Relaxed point defects in Ag4Li2K3Sb3S12 (I-4)

Each is one defect in a periodic cell, named by the atoms that it adds and removes. Nearby atoms may have rearranged, and its site needn't be the most stable one. Unless it was free, the lattice is the bulk crystal's, which may come from another functional.

One S vacancy (Ag8K6Li4S23Sb6, charge +2), loosely relaxed in r2SCAN+rVV10:
47
Lattice="6.8019 6.8019 0 -6.8019 6.8019 0 3.4009 3.4009 12.5629" pbc="T T T"
Ag 6.776 6.844 0.424
Ag 3.437 10.205 0.505
S -1.403 8.891 0.727
S 1.368 11.572 0.754
S -1.336 2.092 0.863
Sb 0.249 3.668 1.919
K 3.258 6.698 2.072
Sb -0.05 10.224 2.129
K -3.337 6.853 2.181
S 1.316 2.032 3.323
S -1.331 4.713 3.433
S 1.314 8.836 3.447
S -1.38 11.629 3.437
Ag 3.412 10.19 3.864
Ag 3.346 3.363 4.144
Li 6.82 6.878 4.115
Li -0.086 6.726 4.366
S 4.726 8.119 4.801
S 2.038 12.258 4.853
S 2 5.431 4.969
S -2.006 8.174 5.013
K 6.769 10.107 6.216
Sb 3.413 6.815 6.257
K 0.018 10.289 6.286
Sb 3.382 13.573 6.268
S 2.053 8.205 7.588
S 4.74 12.193 7.614
S 2.035 14.935 7.639
S 4.756 5.474 7.654
Li -3.389 10.201 8.246
Ag 0.015 6.77 8.258
Li 3.43 10.175 8.299
Ag 0.034 13.581 8.794
S 1.335 4.675 9.075
S -1.317 8.887 9.064
S 5.392 8.776 9.276
S 1.457 11.572 9.307
K 3.245 6.716 10.439
K 3.553 13.707 10.443
Sb -0.02 10.168 10.501
Sb 6.805 10.202 10.498
S -1.363 11.592 11.85
Ag 0.203 13.478 11.84
S 8.144 8.833 11.923
S 1.355 8.853 11.937
S 5.426 11.525 11.901
Ag 3.264 10.405 12.051

One S vacancy (Ag8K6Li4S23Sb6), loosely relaxed in r2SCAN+rVV10:
47
Lattice="6.8019 6.8019 0 -6.8019 6.8019 0 3.4009 3.4009 12.5629" pbc="T T T"
Ag 6.734 6.842 0.301
Ag 3.386 10.153 0.622
S 1.329 11.571 0.797
S -1.297 2.13 0.854
S -1.393 8.845 0.871
Sb 0.328 3.652 1.903
K 3.36 6.73 2.069
K -3.394 6.825 2.184
Sb -0.026 10.213 2.191
S 1.303 2.035 3.408
S -1.248 4.781 3.367
S 1.374 8.837 3.48
S -1.353 11.605 3.521
Ag 3.5 10.207 3.758
Ag 3.345 3.35 4.153
Li 6.832 6.862 4.175
Li -0.06 6.769 4.268
S 1.986 5.48 4.942
S 4.794 8.104 4.896
S 2.032 12.299 4.912
S -1.957 8.164 5.045
K 6.771 10.175 6.208
Sb 3.408 6.807 6.259
K 0.05 10.266 6.308
Sb 3.396 13.604 6.289
S 4.7 5.4 7.638
S 2.063 8.181 7.623
S 4.719 12.201 7.646
S 2.07 14.993 7.648
Ag -0.003 6.779 8.274
Li -3.409 10.188 8.309
Li 3.394 10.188 8.366
Ag -0.011 13.582 8.443
S 1.338 4.665 9.115
S 5.338 8.814 9.138
S -1.348 8.898 9.094
S 1.449 11.576 9.193
K 3.288 6.726 10.446
Sb 0.018 10.206 10.462
Sb 6.735 10.158 10.451
K 3.498 13.687 10.491
S 1.359 8.837 11.844
S -1.384 11.569 11.804
S 8.052 8.792 11.864
S 5.399 11.477 11.888
Ag 3.25 10.373 12.13
Ag 0.151 13.448 12.066

One S vacancy (Ag8K6Li4S23Sb6, charge +1, atomic moments summing to 0.8 μB), loosely relaxed in r2SCAN+rVV10:
47
Lattice="6.8019 6.8019 0 -6.8019 6.8019 0 3.4009 3.4009 12.5629" pbc="T T T"
Ag 6.749 6.833 0.325
Ag 3.431 10.208 0.66
S -1.393 8.87 0.798
S 1.354 11.566 0.781
S -1.313 2.11 0.856
Sb 0.297 3.651 1.912
K 3.318 6.707 2.077
K -3.376 6.86 2.179
Sb -0.039 10.218 2.164
S 1.315 2.04 3.382
S -1.298 4.754 3.377
S 1.355 8.839 3.463
S -1.362 11.615 3.489
Ag 3.462 10.193 3.74
Li 6.831 6.864 4.17
Ag -3.445 10.155 4.155
Li -0.069 6.742 4.311
S 4.761 8.116 4.845
S 1.995 5.453 4.946
S 2.04 12.274 4.873
S -1.977 8.164 5.024
K 6.76 10.151 6.215
Sb 3.409 6.814 6.252
K 0.037 10.273 6.303
Sb 3.39 13.584 6.272
S 4.727 5.439 7.64
S 2.054 8.188 7.603
S 4.725 12.199 7.634
S 2.047 14.964 7.628
Ag 0.002 6.774 8.269
Li -3.401 10.19 8.284
Li 3.411 10.18 8.354
Ag 0.014 13.581 8.59
S 1.333 4.667 9.101
S -1.338 8.886 9.092
S 5.362 8.794 9.214
S 1.447 11.567 9.254
K 3.256 6.729 10.436
Sb -0.005 10.185 10.49
Sb 6.765 10.18 10.482
K 3.519 13.685 10.472
S -1.391 11.582 11.822
S 1.354 8.849 11.908
S 8.099 8.814 11.904
S 5.417 11.5 11.913
Ag 0.167 13.461 11.958
Ag 3.268 10.374 12.101
